Relaxed structures: P4/nmm PbClF(001) on Cmcm Sr3Sn2O7(100)

2 cells of PbClF(001) on 1 of Sr3Sn2O7(100), with [1-10] along [001]; the film is strained by +0.2% and −1.2% in the plane and +0.9% along its normal. The learned potential PET-MAD placed the film on the substrate, for up to three pairs of terminations. DFT then relaxed up to 6 Å on each side of the interface, with the rest of the substrate held and the rest of the film rigid, and the same atoms of each slab alone.

The interface (12 Cl, 12 F, 28 O, 12 Pb, 8 Sn and 12 Sr atoms), relaxed in r2SCAN+rVV10:
84
Lattice="5.7091 0 0 0 5.7909 0 0 0 53.76" pbc="T T F"
O 1.438 1.78 6.541
O 4.27 4.007 6.541
Sr 4.271 1.554 6.761
Sr 1.43 4.234 6.762
O 5.701 0.005 8.285
O 2.845 5.782 8.298
Sn 1.426 1.437 8.539
Sn 4.282 4.35 8.54
O 0.005 2.9 8.849
O 2.86 2.887 8.857
O 1.421 1.052 10.559
Sr 4.281 1.466 10.569
Sr 1.431 4.325 10.568
O 4.282 4.738 10.559
O 0 2.896 12.28
O 2.854 2.896 12.28
Sn 1.427 1.442 12.575
Sn 4.282 4.349 12.575
O 0 0 12.817
O 2.854 0 12.817
Sr 4.282 1.51 14.39
Sr 1.427 4.281 14.39
O 1.427 1.758 14.602
O 4.282 4.033 14.602
O 4.282 1.137 16.774
O 1.427 4.654 16.774
Sr 1.427 1.386 16.985
Sr 4.282 4.405 16.985
O 0 2.896 18.558
O 2.854 2.896 18.558
Sn 4.282 1.453 18.8
Sn 1.427 4.338 18.8
O 0 0 19.096
O 2.854 0 19.096
Sr 1.478 1.44 20.801
O 4.227 1.816 20.821
O 1.373 3.976 20.821
Sr 4.332 4.351 20.801
O 0.147 0.181 22.573
O 3.001 5.611 22.574
Sn 4.241 1.462 22.85
Sn 1.387 4.331 22.85
O 2.615 2.69 23.032
O 5.47 3.103 23.031
Sr 1.26 1.34 24.614
Sr 4.114 4.451 24.614
O 4.339 1.163 24.875
O 1.484 4.63 24.874
Cl 1.459 1.492 27.492
Cl 4.313 4.311 27.493
Pb 4.309 1.441 28.375
Pb 1.455 4.361 28.374
F 0.026 0.006 29.88
F 2.88 0.008 29.881
F 0.025 2.903 29.882
F 2.881 2.902 29.882
Pb 1.452 1.46 31.372
Pb 4.307 4.345 31.372
Cl 4.304 1.456 32.424
Cl 1.45 4.351 32.424
Cl 1.45 1.456 34.582
Cl 4.305 4.352 34.582
Pb 4.304 1.458 35.641
Pb 1.449 4.353 35.641
F 0.023 0.009 37.133
F 2.878 0.01 37.133
F 0.024 2.905 37.133
F 2.878 2.904 37.133
Pb 1.452 1.46 38.625
Pb 4.306 4.356 38.625
Cl 4.304 1.456 39.683
Cl 1.45 4.351 39.683
Cl 1.45 1.456 41.841
Cl 4.305 4.352 41.841
Pb 4.304 1.459 42.918
Pb 1.45 4.354 42.918
F 0.024 0.007 44.414
F 2.879 0.011 44.408
F 0.024 2.906 44.408
F 2.878 2.902 44.414
Pb 1.441 1.461 45.916
Pb 4.295 4.356 45.916
Cl 4.301 1.458 47.013
Cl 1.447 4.353 47.013

The strained slab of P4/nmm PbClF(001) alone (12 Cl, 12 F and 12 Pb atoms), relaxed in r2SCAN+rVV10:
36
Lattice="5.7091 0 0 0 5.7909 0 0 0 33.6" pbc="T T F"
Cl 1.434 1.458 6.958
Cl 4.288 4.354 6.958
Pb 4.285 1.46 8.05
Pb 1.43 4.355 8.051
F 0.004 0.01 9.539
F 2.858 0.01 9.538
F 0.003 2.906 9.538
F 2.859 2.905 9.537
Pb 1.431 1.459 11.027
Pb 4.285 4.353 11.027
Cl 4.285 1.457 12.092
Cl 1.431 4.352 12.092
Cl 1.431 1.458 14.251
Cl 4.286 4.353 14.251
Pb 4.285 1.459 15.31
Pb 1.43 4.354 15.31
F 0.004 0.01 16.802
F 2.859 0.011 16.802
F 0.004 2.906 16.802
F 2.859 2.906 16.802
Pb 1.433 1.462 18.293
Pb 4.287 4.357 18.293
Cl 4.285 1.457 19.352
Cl 1.431 4.352 19.352
Cl 1.431 1.458 21.51
Cl 4.286 4.353 21.51
Pb 4.285 1.46 22.587
Pb 1.431 4.355 22.587
F 0.005 0.008 24.082
F 2.86 0.012 24.077
F 0.005 2.907 24.077
F 2.859 2.903 24.082
Pb 1.422 1.462 25.585
Pb 4.277 4.358 25.585
Cl 4.282 1.459 26.681
Cl 1.428 4.354 26.681
